Relaxed structures from a DFT study of interstitial H at the coherent twin boundary on (111) in ZnSe (F-43m)

They can include metastable forms and reference structures, such as a clean host or a free molecule. Learned potentials proposed many of the starting structures, and made any amorphous part.

A guest at one site (HSe120Zn120, charge +1), relaxed in r2SCAN:
241
Lattice="12.0207 -6.9402 0 0 13.8803 0 0 0 32.7394" pbc="T T T"
H 1.381 0.794 1.829
Se 6.014 -3.472 2.438
Se 9.998 -3.451 2.434
Se 4.041 -0.005 2.444
Se 8.022 -0.008 2.43
Se 0.193 0.11 2.362
Se 10.027 3.43 2.419
Se 2.017 3.501 2.444
Se 6.013 3.471 2.439
Se 0.001 6.943 2.438
Se 4.005 6.95 2.43
Se 7.985 6.968 2.419
Se 2.011 10.383 2.433
Zn 8.01 -4.597 3.296
Zn 12 -4.461 3.344
Zn 6.041 -1.167 3.275
Zn 10.021 -1.139 3.275
Zn 4.014 2.317 3.278
Zn 7.993 2.28 3.267
Zn 2.011 5.814 3.275
Zn 5.972 5.781 3.267
Zn 0.024 9.235 3.296
Zn 4.025 9.247 3.275
Zn 2.138 12.621 3.344
Zn 9.542 5.508 3.459
Se 8.004 -4.618 5.729
Se 6.017 -1.153 5.72
Se 10.021 -1.155 5.72
Se 4.015 2.317 5.72
Se 8.019 2.318 5.715
Se 2.01 5.786 5.72
Se 6.018 5.785 5.715
Se 0.003 9.24 5.729
Se 4.01 9.255 5.72
Se 2.015 -1.159 5.752
Se 0.005 2.323 5.752
Se 10.032 5.791 5.761
Zn 10.001 -5.743 6.567
Zn 4.031 -2.321 6.572
Zn 8.017 -2.3 6.563
Zn 2.024 1.168 6.565
Zn 6.016 1.157 6.556
Zn 10.012 1.151 6.561
Zn 4.011 4.631 6.556
Zn 7.996 4.616 6.588
Zn 0.006 4.65 6.572
Zn 2.017 8.092 6.563
Zn 6.003 8.094 6.561
Zn 0.028 11.532 6.567
Se 10.02 -5.783 9.008
Se 4.014 -2.314 9.014
Se 8.019 -2.312 9.008
Se 2.007 1.158 9.009
Se 6.013 1.157 9.003
Se 10.019 1.158 9.007
Se 0.004 4.632 9.014
Se 4.009 4.628 9.003
Se 8.013 4.626 9.021
Se 2.008 8.099 9.008
Se 6.013 8.097 9.007
Se 0.003 11.568 9.008
Zn 8.014 -4.625 9.836
Zn 2.01 -1.156 9.835
Zn 6.017 -1.154 9.837
Zn 10.019 -1.154 9.839
Zn 0.004 2.317 9.835
Zn 4.013 2.316 9.834
Zn 8.015 2.307 9.839
Zn 2.01 5.787 9.837
Zn 6.006 5.787 9.839
Zn 10.02 5.785 9.838
Zn 0.003 9.252 9.836
Zn 4.011 9.252 9.839
Se 8.016 -4.626 12.277
Se 2.006 -1.156 12.277
Se 6.014 -1.155 12.279
Se 10.02 -1.155 12.28
Se 0.002 2.314 12.277
Se 4.01 2.314 12.276
Se 8.016 2.313 12.28
Se 2.007 5.785 12.279
Se 6.012 5.784 12.28
Se 10.02 5.784 12.278
Se 0.003 9.254 12.277
Se 4.01 9.254 12.28
Zn 6.013 -3.469 13.099
Zn 10.02 -3.469 13.099
Zn 0.003 0.001 13.099
Zn 4.01 0.001 13.098
Zn 8.016 0 13.102
Zn 2.006 3.471 13.098
Zn 6.012 3.47 13.1
Zn 10.02 3.47 13.099
Zn 0.003 6.941 13.099
Zn 4.009 6.941 13.102
Zn 8.016 6.941 13.099
Zn 2.006 10.411 13.099
Se 6.013 -3.47 15.546
Se 10.019 -3.47 15.545
Se 0.002 0 15.545
Se 4.009 0 15.545
Se 8.016 0 15.548
Se 2.005 3.47 15.545
Se 6.012 3.47 15.546
Se 10.019 3.471 15.545
Se 0.002 6.941 15.545
Se 4.009 6.941 15.548
Se 8.016 6.94 15.545
Se 2.005 10.411 15.545
Zn 10.019 -5.783 16.363
Zn 4.009 -2.313 16.362
Zn 8.016 -2.314 16.363
Zn 2.005 1.157 16.362
Zn 6.012 1.157 16.363
Zn 10.02 1.157 16.363
Zn 0.002 4.627 16.362
Zn 4.008 4.627 16.363
Zn 8.016 4.627 16.363
Zn 2.005 8.098 16.363
Zn 6.013 8.097 16.363
Zn 0.002 11.567 16.363
Se 10.018 -5.784 18.813
Se 4.008 -2.313 18.812
Se 8.015 -2.314 18.813
Se 2.005 1.157 18.813
Se 6.011 1.157 18.813
Se 10.019 1.157 18.813
Se 0.001 4.627 18.812
Se 4.008 4.626 18.813
Se 8.015 4.627 18.813
Se 2.004 8.097 18.813
Se 6.012 8.097 18.813
Se 0.001 11.567 18.813
Zn 8.015 -4.627 19.626
Zn 2.005 -1.157 19.625
Zn 6.012 -1.157 19.625
Zn 10.018 -1.157 19.625
Zn 0.001 2.313 19.625
Zn 4.008 2.313 19.626
Zn 8.015 2.313 19.625
Zn 2.005 5.783 19.625
Zn 6.011 5.783 19.625
Zn 10.018 5.783 19.626
Zn 0.001 9.253 19.626
Zn 4.008 9.253 19.625
Se 8.014 -4.627 22.08
Se 2.004 -1.157 22.08
Se 6.011 -1.157 22.079
Se 10.017 -1.157 22.079
Se 0 2.313 22.08
Se 4.008 2.313 22.08
Se 8.015 2.312 22.079
Se 2.004 5.783 22.079
Se 6.011 5.783 22.079
Se 10.018 5.783 22.08
Se 0 9.253 22.08
Se 4.007 9.253 22.079
Zn 6.01 -3.47 22.893
Zn 10.018 -3.47 22.894
Zn 0 -0.001 22.894
Zn 4.008 -0.001 22.893
Zn 8.014 -0.001 22.895
Zn 2.004 3.47 22.893
Zn 6.012 3.47 22.892
Zn 10.017 3.469 22.894
Zn 0 6.939 22.893
Zn 4.007 6.94 22.894
Zn 8.014 6.939 22.894
Zn 2.004 10.409 22.894
Se 6.008 -3.47 25.358
Se 10.016 -3.471 25.358
Se 0 -0.001 25.359
Se 4.007 -0.001 25.358
Se 8.014 -0.002 25.359
Se 2.004 3.469 25.358
Se 6.014 3.471 25.356
Se 10.017 3.468 25.359
Se 0 6.936 25.358
Se 4.006 6.939 25.359
Se 8.013 6.939 25.359
Se 2.003 10.408 25.358
Zn 8.011 -4.626 26.161
Zn 6.01 -1.157 26.168
Zn 10.017 -1.158 26.167
Zn -0.001 2.314 26.163
Zn 4.01 2.314 26.158
Zn 8.014 2.311 26.166
Zn 2.004 5.782 26.167
Zn 6.009 5.783 26.166
Zn 10.017 5.782 26.163
Zn 0 9.249 26.161
Zn 4.006 9.252 26.167
Zn 2.004 12.722 26.162
Se 6.009 -1.157 28.63
Se 10.016 -1.159 28.629
Se -0.001 2.314 28.626
Se 4.017 2.318 28.619
Se 8.014 2.309 28.629
Se 2.003 5.781 28.63
Se 6.007 5.784 28.629
Se 10.015 5.782 28.627
Se -0.001 9.244 28.622
Se 4.005 9.252 28.629
Se 8.006 9.257 28.622
Se 2.004 12.721 28.626
Zn 10.008 -5.779 29.409
Zn 8.012 -2.313 29.434
Zn 2.015 1.162 29.4
Zn 6.01 1.154 29.436
Zn 10.016 1.153 29.434
Zn -0.001 4.628 29.433
Zn 4.005 4.627 29.436
Zn 8.009 4.623 29.421
Zn 2.004 8.094 29.434
Zn 6.008 8.096 29.434
Zn 0 11.555 29.409
Zn 4.008 11.564 29.433
Se 9.988 -5.768 31.883
Se 8.011 -2.314 31.899
Se 12.019 -2.309 31.9
Se 2.013 1.161 31.871
Se 6.006 1.154 31.902
Se 10.015 1.151 31.9
Se 4.003 4.623 31.902
Se 7.998 4.617 31.891
Se 2.002 8.093 31.899
Se 6.005 8.096 31.901
Se 0 11.533 31.883
Se 4.011 11.562 31.9
Zn 11.988 6.92 32.517
Zn 6.015 -3.473 32.718
Zn 10.019 -3.451 32.708
Zn 4.012 -0.013 32.712
Zn 8.009 -0.002 32.71
Zn 1.996 3.48 32.712
Zn 5.996 3.461 32.719
Zn 9.995 3.467 32.678
Zn 0.001 6.944 32.718
Zn 4.003 6.936 32.71
Zn 8.001 6.921 32.678
Zn 2.021 10.401 32.708

A guest at one site (HSe120Zn120, charge +1), relaxed in r2SCAN:
241
Lattice="12.0207 -6.9402 0 0 13.8803 0 0 0 32.7394" pbc="T T T"
H 4.008 0.012 1.353
Se 12.012 -6.923 2.436
Se 6.013 -3.47 2.436
Se 10.02 -3.459 2.441
Se 8.026 0.017 2.436
Se 1.995 3.489 2.436
Se 6.021 3.489 2.436
Se 10.018 3.481 2.441
Se 0.001 6.952 2.437
Se 4.008 6.953 2.441
Se 8.015 6.952 2.437
Se 2.004 10.41 2.436
Se 4.008 0.012 2.827
Zn 8.026 -4.624 3.272
Zn 12.015 -4.611 3.282
Zn 10.032 -1.149 3.272
Zn 8.023 2.33 3.281
Zn 12.012 2.316 3.272
Zn 2.002 5.809 3.272
Zn 6.015 5.809 3.272
Zn 10.005 5.791 3.272
Zn 4.008 9.257 3.282
Zn 6.151 -1.225 3.351
Zn 4.008 2.486 3.351
Zn 1.866 12.655 3.351
Se 8.017 -4.616 5.717
Se 12.019 -4.613 5.721
Se 10.02 -1.146 5.717
Se 8.018 2.327 5.721
Se 2.005 5.797 5.717
Se 6.012 5.797 5.717
Se 10.017 5.795 5.717
Se 0 9.265 5.717
Se 4.008 9.262 5.721
Se 6.026 -1.153 5.77
Se 4.008 2.342 5.77
Se 1.991 12.727 5.77
Zn 10.016 -5.775 6.554
Zn 8.041 -2.316 6.579
Zn 1.989 1.178 6.573
Zn 6.028 1.178 6.573
Zn 10.022 1.165 6.554
Zn 0.003 4.643 6.554
Zn 8.014 4.643 6.554
Zn 11.997 4.624 6.579
Zn 4.008 4.668 6.579
Zn 2 8.108 6.554
Zn 6.017 8.108 6.554
Zn 4.008 11.56 6.573
Se 10.019 -5.773 9.003
Se 4.008 -2.303 9.015
Se 8.022 -2.305 9.019
Se 2.004 1.169 9.015
Se 6.013 1.169 9.015
Se 10.018 1.167 9.003
Se 0.003 4.639 9.003
Se 4.008 4.646 9.02
Se 8.014 4.639 9.003
Se 12.016 4.635 9.02
Se 2.004 8.11 9.003
Se 6.013 8.11 9.003
Zn 8.017 -4.621 9.835
Zn 12.018 -4.613 9.833
Zn 2.002 -1.147 9.836
Zn 6.015 -1.147 9.836
Zn 10.025 -1.144 9.835
Zn 4.008 2.329 9.836
Zn 8.019 2.328 9.833
Zn 2.001 5.8 9.835
Zn 6.016 5.8 9.835
Zn 10.013 5.797 9.835
Zn 0 9.26 9.835
Zn 4.008 9.261 9.833
Se 8.015 -4.617 12.278
Se 2.004 -1.145 12.278
Se 6.012 -1.145 12.278
Se 10.02 -1.144 12.278
Se 0 2.326 12.276
Se 4.008 2.326 12.278
Se 8.017 2.326 12.276
Se 2.004 5.796 12.278
Se 6.013 5.796 12.278
Se 10.017 5.796 12.278
Se 0.001 9.264 12.278
Se 4.008 9.264 12.276
Zn 6.012 -3.459 13.095
Zn 10.018 -3.458 13.096
Zn 0.001 0.013 13.095
Zn 4.008 0.012 13.096
Zn 8.016 0.013 13.095
Zn 2.004 3.482 13.095
Zn 6.013 3.482 13.095
Zn 10.019 3.482 13.096
Zn 0.001 6.952 13.1
Zn 4.008 6.951 13.096
Zn 8.015 6.952 13.1
Zn 2.005 10.421 13.095
Se 6.012 -3.458 15.543
Se 10.018 -3.458 15.543
Se 0.001 0.012 15.543
Se 4.008 0.012 15.544
Se 8.015 0.012 15.543
Se 2.005 3.482 15.543
Se 6.012 3.482 15.543
Se 10.019 3.482 15.543
Se 0.001 6.952 15.546
Se 4.008 6.952 15.543
Se 8.015 6.952 15.546
Se 2.005 10.422 15.543
Zn 10.019 -5.771 16.358
Zn 4.008 -2.302 16.358
Zn 8.015 -2.301 16.358
Zn 2.005 1.169 16.358
Zn 6.012 1.169 16.358
Zn 10.018 1.169 16.358
Zn 0.001 4.638 16.358
Zn 4.008 4.638 16.358
Zn 8.015 4.638 16.358
Zn 2.005 8.109 16.358
Zn 6.011 8.109 16.358
Zn 0.002 11.579 16.358
Se 10.019 -5.771 18.81
Se 4.008 -2.302 18.81
Se 8.015 -2.301 18.81
Se 2.005 1.169 18.81
Se 6.012 1.169 18.81
Se 10.018 1.169 18.81
Se 0.001 4.638 18.81
Se 4.008 4.638 18.81
Se 8.015 4.638 18.81
Se 2.005 8.109 18.81
Se 6.011 8.109 18.81
Se 0.002 11.579 18.81
Zn 8.015 -4.615 19.619
Zn 2.005 -1.145 19.62
Zn 6.012 -1.145 19.62
Zn 10.019 -1.144 19.619
Zn 0.001 2.325 19.621
Zn 4.008 2.325 19.62
Zn 8.015 2.325 19.621
Zn 2.004 5.795 19.619
Zn 6.012 5.795 19.619
Zn 10.019 5.796 19.619
Zn 0.002 9.265 19.619
Zn 4.008 9.265 19.621
Se 8.014 -4.616 22.075
Se 2.005 -1.145 22.076
Se 6.012 -1.145 22.076
Se 10.019 -1.144 22.075
Se 0.001 2.326 22.077
Se 4.008 2.325 22.076
Se 8.016 2.326 22.077
Se 2.004 5.795 22.075
Se 6.013 5.795 22.075
Se 10.018 5.796 22.075
Se 0.002 9.265 22.075
Se 4.008 9.265 22.077
Zn 6.012 -3.459 22.887
Zn 10.016 -3.457 22.885
Zn 0.001 0.012 22.887
Zn 4.008 0.012 22.887
Zn 8.015 0.012 22.887
Zn 2.005 3.482 22.887
Zn 6.012 3.482 22.887
Zn 10.021 3.483 22.885
Zn 4.008 6.949 22.885
Zn 0.001 6.952 22.888
Zn 8.015 6.952 22.888
Zn 2.004 10.422 22.887
Se 6.012 -3.459 25.354
Se 10.012 -3.455 25.35
Se 0 0.012 25.354
Se 4.008 0.012 25.354
Se 8.016 0.012 25.354
Se 2.004 3.483 25.354
Se 6.012 3.483 25.354
Se 10.025 3.486 25.35
Se 4.008 6.945 25.35
Se 0.001 6.952 25.354
Se 8.015 6.952 25.354
Se 2.005 10.421 25.354
Zn 12.015 -4.611 26.145
Zn 8.022 2.329 26.145
Zn 4.008 9.258 26.145
Zn 8.015 -4.617 26.162
Zn 2.004 -1.145 26.154
Zn 6.013 -1.146 26.154
Zn 10.02 -1.143 26.162
Zn 4.008 2.327 26.154
Zn 2.003 5.796 26.162
Zn 6.014 5.796 26.162
Zn 10.017 5.797 26.162
Zn 0.002 9.264 26.162
Se 8.013 -4.617 28.625
Se 11.999 -4.601 28.608
Se 2.004 -1.145 28.622
Se 6.012 -1.145 28.622
Se 10.019 -1.142 28.625
Se 4.008 2.326 28.622
Se 8.039 2.339 28.608
Se 2.003 5.795 28.625
Se 6.014 5.795 28.625
Se 10.018 5.798 28.625
Se 4.008 9.238 28.608
Se 0.003 9.264 28.625
Zn 10.013 -5.774 29.438
Zn 8.021 -2.305 29.424
Zn 1.972 1.188 29.375
Zn 6.045 1.188 29.375
Zn 10.025 1.166 29.438
Zn 0.001 4.645 29.438
Zn 4.008 4.645 29.424
Zn 8.016 4.645 29.438
Zn 12.017 4.636 29.424
Zn 2 8.105 29.438
Zn 6.017 8.105 29.438
Zn 4.008 11.54 29.375
Se 10.02 -5.774 31.901
Se 8.033 -2.312 31.889
Se 1.955 1.197 31.866
Se 6.062 1.197 31.866
Se 10.017 1.166 31.901
Se 0.005 4.639 31.901
Se 8.012 4.639 31.901
Se 12.005 4.629 31.89
Se 4.008 4.659 31.889
Se 2.003 8.112 31.901
Se 6.013 8.111 31.901
Se 4.008 11.521 31.866
Zn 4.008 0.012 31.995
Zn 6.057 -3.465 32.722
Zn 10.034 -3.467 32.729
Zn 8.043 -0.024 32.722
Zn 2.022 3.524 32.722
Zn 5.995 3.524 32.722
Zn 10.004 3.473 32.729
Zn 11.994 6.917 32.722
Zn 0.002 6.952 32.723
Zn 4.008 6.969 32.729
Zn 8.015 6.952 32.723
Zn 1.96 10.416 32.722

A guest at one site (HSe120Zn120, charge +1), relaxed in r2SCAN:
241
Lattice="12.0207 -6.9402 0 0 13.8803 0 0 0 32.7394" pbc="T T T"
Se 10.02 -3.476 2.432
Se 4.008 -0.054 2.4
Se 8.022 -0.008 2.435
Se 1.994 3.469 2.43
Se 6.022 3.469 2.43
Se 10.017 3.465 2.432
Se 0.001 6.931 2.434
Se 8.015 6.931 2.434
Se 12.015 6.933 2.435
Se 4.008 6.951 2.423
Se 2.002 10.396 2.428
Se 6.015 10.396 2.428
Zn 4.008 2.279 3.067
Zn 12.012 -4.641 3.243
Zn 6.03 -1.177 3.234
Zn 8.025 2.3 3.243
Zn 12.019 2.306 3.238
Zn 2.02 5.793 3.212
Zn 5.997 5.793 3.211
Zn 8.019 9.246 3.239
Zn 1.987 12.704 3.234
Zn 10.023 -1.168 3.252
Zn 10.015 5.772 3.252
Zn 4.008 9.262 3.25
Se 4.008 1.95 5.579
Se 8.041 -4.619 5.699
Se 12.014 -4.617 5.708
Se 6.026 -1.208 5.699
Se 10.028 -1.156 5.713
Se 8.023 2.323 5.708
Se 11.997 2.321 5.699
Se 1.958 5.823 5.696
Se 6.059 5.823 5.696
Se 10.009 5.784 5.713
Se 4.008 9.247 5.711
Se 1.991 12.672 5.699
H 4.01 3.345 6.051
Zn 8.043 -2.325 6.55
Zn 11.995 4.615 6.55
Zn 1.969 8.156 6.545
Zn 6.048 8.156 6.545
Zn 12.001 -2.32 6.586
Zn 1.869 1.054 6.581
Zn 6.148 1.054 6.581
Zn 10.021 1.15 6.551
Zn 8.036 4.62 6.586
Zn 10.017 8.091 6.551
Zn 4.008 11.551 6.555
Zn 4.008 5.314 6.784
Se 10.018 -5.777 9.002
Se 4.008 -2.303 9.002
Se 8.019 -2.305 9.001
Se 1.991 1.16 9.004
Se 6.025 1.16 9.004
Se 10.019 1.163 9.002
Se 0.002 4.636 9.023
Se 8.014 4.636 9.023
Se 12.018 4.635 9.001
Se 2.002 8.115 8.999
Se 6.015 8.115 8.999
Se 4.008 4.667 9.069
Zn 8.022 -4.614 9.838
Zn 12.007 -4.618 9.848
Zn 6.015 -1.163 9.839
Zn 10.012 -1.145 9.842
Zn 4.008 2.284 9.813
Zn 8.03 2.322 9.848
Zn 12.015 2.327 9.838
Zn 10.025 5.795 9.842
Zn 4.008 9.267 9.836
Zn 2.001 12.717 9.839
Zn 1.972 5.823 9.876
Zn 6.045 5.823 9.876
Se 8.016 -4.615 12.279
Se 2.005 -1.146 12.277
Se 6.012 -1.146 12.277
Se 10.018 -1.147 12.282
Se 0 2.321 12.284
Se 4.008 2.331 12.254
Se 8.016 2.321 12.284
Se 2 5.802 12.303
Se 6.017 5.802 12.303
Se 10.019 5.794 12.282
Se 0 9.265 12.279
Se 4.008 9.266 12.276
Zn 6.012 -3.46 13.105
Zn 10.017 -3.459 13.108
Zn 0.001 0.007 13.109
Zn 4.008 0.014 13.096
Zn 8.015 0.007 13.109
Zn 12.012 0.017 13.116
Zn 2.003 3.479 13.103
Zn 6.013 3.479 13.103
Zn 10.02 3.481 13.108
Zn 4.008 6.96 13.115
Zn 8.026 6.958 13.116
Zn 2.004 10.42 13.105
Se 6.012 -3.461 15.547
Se 4.008 0.011 15.54
Se 2.007 3.477 15.545
Se 6.009 3.477 15.545
Se 2.004 10.419 15.547
Se 10.019 -3.462 15.55
Se 0.002 0.007 15.551
Se 8.014 0.007 15.551
Se 10.018 3.478 15.55
Se -0.001 6.95 15.556
Se 4.008 6.951 15.556
Se 8.017 6.95 15.556
Zn 10.021 -5.775 16.375
Zn 4.008 -2.303 16.366
Zn 8.015 -2.306 16.372
Zn 2.006 1.164 16.37
Zn 6.01 1.164 16.37
Zn 10.015 1.165 16.375
Zn 0.002 4.634 16.37
Zn 4.008 4.635 16.371
Zn 8.014 4.634 16.37
Zn 2.004 8.108 16.374
Zn 6.013 8.108 16.374
Zn 0.001 11.574 16.372
Se 10.019 -5.778 18.82
Se 4.008 -2.306 18.813
Se 8.015 -2.308 18.818
Se 2.005 1.162 18.816
Se 6.011 1.162 18.816
Se 10.017 1.162 18.82
Se 0.002 4.632 18.816
Se 4.008 4.632 18.817
Se 8.014 4.632 18.816
Se 2.004 8.104 18.82
Se 6.012 8.104 18.82
Se 0.001 11.572 18.818
Zn 8.016 -4.621 19.636
Zn 2.005 -1.151 19.634
Zn 6.011 -1.151 19.634
Zn 10.019 -1.152 19.635
Zn 0.002 2.319 19.635
Zn 4.008 2.319 19.634
Zn 8.013 2.319 19.635
Zn 2.005 5.789 19.634
Zn 6.011 5.789 19.634
Zn 10.018 5.788 19.635
Zn 0 9.259 19.636
Zn 4.008 9.261 19.634
Se 8.015 -4.624 22.086
Se 2.005 -1.154 22.084
Se 6.011 -1.154 22.084
Se 10.019 -1.155 22.084
Se 0.002 2.316 22.085
Se 4.008 2.316 22.084
Se 8.014 2.316 22.085
Se 2.004 5.786 22.084
Se 6.011 5.786 22.084
Se 10.018 5.786 22.084
Se 0 9.256 22.086
Se 4.008 9.257 22.084
Zn 6.011 -3.467 22.903
Zn 10.019 -3.468 22.904
Zn 0.001 0.002 22.903
Zn 4.008 0.002 22.903
Zn 8.015 0.002 22.903
Zn 2.005 3.472 22.904
Zn 6.011 3.472 22.904
Zn 10.018 3.472 22.904
Zn 0.001 6.942 22.904
Zn 4.008 6.942 22.902
Zn 8.015 6.942 22.904
Zn 2.004 10.413 22.903
Se 6.012 -3.471 25.363
Se 10.018 -3.47 25.364
Se 0.001 -0.001 25.363
Se 4.008 -0.001 25.363
Se 8.015 -0.001 25.363
Se 2.005 3.469 25.364
Se 6.011 3.469 25.364
Se 10.018 3.47 25.364
Se 0.001 6.94 25.364
Se 4.008 6.938 25.361
Se 8.015 6.94 25.364
Se 2.004 10.41 25.363
Zn 8.015 -4.627 26.175
Zn 2.004 -1.157 26.174
Zn 6.012 -1.157 26.174
Zn 10.018 -1.157 26.175
Zn 0.001 2.312 26.175
Zn 4.008 2.312 26.175
Zn 8.015 2.312 26.175
Zn 2.005 5.782 26.174
Zn 6.011 5.782 26.174
Zn 10.018 5.783 26.175
Zn 0.001 9.253 26.175
Zn 4.008 9.251 26.171
Se 6.012 -1.16 28.632
Se 10.018 -1.159 28.633
Se 0 2.31 28.633
Se 4.008 2.309 28.634
Se 8.016 2.31 28.633
Se 2.004 5.779 28.632
Se 6.011 5.779 28.632
Se 10.019 5.781 28.633
Se 4.008 9.245 28.627
Se 0 9.251 28.633
Se 8.015 9.251 28.633
Se 2.004 12.72 28.632
Zn 8.015 -2.317 29.439
Zn 2.003 1.153 29.437
Zn 6.013 1.153 29.437
Zn 10.019 1.153 29.44
Zn 0 4.623 29.436
Zn 4.008 4.622 29.437
Zn 8.016 4.623 29.436
Zn 2.003 8.092 29.435
Zn 6.013 8.092 29.435
Zn 10.018 8.093 29.44
Zn 0.001 11.564 29.439
Zn 4.008 11.558 29.427
Se 8.015 -2.319 31.902
Se 12.019 -2.318 31.899
Se 2.003 1.15 31.902
Se 6.013 1.15 31.902
Se 10.019 1.152 31.903
Se 4.008 4.621 31.902
Se 8.018 4.622 31.899
Se 2.002 8.089 31.898
Se 6.015 8.089 31.898
Se 10.018 8.092 31.903
Se 4.008 11.546 31.887
Se 0.001 11.562 31.902
Zn 10.018 -3.476 32.707
Zn 4.008 -0.023 32.672
Zn 8.018 -0.007 32.708
Zn 1.999 3.467 32.694
Zn 6.017 3.467 32.694
Zn 10.019 3.464 32.707
Zn 0 6.934 32.707
Zn 4.008 6.938 32.692
Zn 8.016 6.934 32.707
Zn 12.019 6.934 32.708
Zn 2.003 10.401 32.703
Zn 6.013 10.401 32.703
